Relaxed crystal structures

GeS2 (Fdd2), relaxed in HSEsol:
{"group": "Fdd2", "cell": {"a": 10.92, "b": 22.497, "c": 8.052}, "sites": [["Ge", "8a", 0, 0, 0], ["Ge", "16b", 0.1153, 0.1122, 0.2362], ["S", "16b", 0.0414, 0.4271, 0.3236], ["S", "16b", 0.0843, 0.3716, 0.7509], ["S", "16b", 0.085, 0.2726, 0.3968]]}

GeSe2 (I-42d), relaxed in HSEsol:
{"group": "I-42d", "cell": {"a": 5.87, "c": 9.415}, "sites": [["Ge", "4a", 0, 0, 0], ["Se", "8d", 0.2406, 0.25, 0.125]]}

GeS2 (P42/nmc), relaxed in HSEsol:
{"group": "P4_2/nmc", "origin": 1, "cell": {"a": 3.454, "c": 11.329}, "sites": [["Ge", "2a", 0, 0, 0], ["S", "4d", 0, 0.5, 0.1234]]}

GeSe2 (Fdd2), relaxed in HSEsol:
{"group": "Fdd2", "cell": {"a": 12.245, "b": 23.519, "c": 7.314}, "sites": [["Ge", "8a", 0, 0, 0], ["Ge", "16b", 0.126, 0.1116, 0.2608], ["Se", "16b", 0.0457, 0.4252, 0.299], ["Se", "16b", 0.0601, 0.371, 0.8129], ["Se", "16b", 0.0868, 0.2692, 0.4086]]}

SnGe2Se6 (Fdd2), relaxed in HSEsol:
{"group": "Fdd2", "cell": {"a": 12.232, "b": 24.315, "c": 7.339}, "sites": [["Sn", "8a", 0, 0, 0], ["Ge", "16b", 0.1358, 0.1104, 0.2504], ["Se", "16b", 0.0439, 0.4217, 0.2829], ["Se", "16b", 0.0527, 0.3766, 0.8002], ["Se", "16b", 0.0731, 0.2699, 0.415]]}

Ge3Te2S4 (Fdd2), relaxed in HSEsol:
{"group": "Fdd2", "cell": {"a": 12.563, "b": 21.993, "c": 8.758}, "sites": [["Ge", "8a", 0, 0, 0], ["Ge", "16b", 0.1105, 0.1127, 0.2368], ["S", "16b", 0.0418, 0.4248, 0.3429], ["Te", "16b", 0.0836, 0.3565, 0.767], ["S", "16b", 0.1059, 0.2725, 0.3833]]}
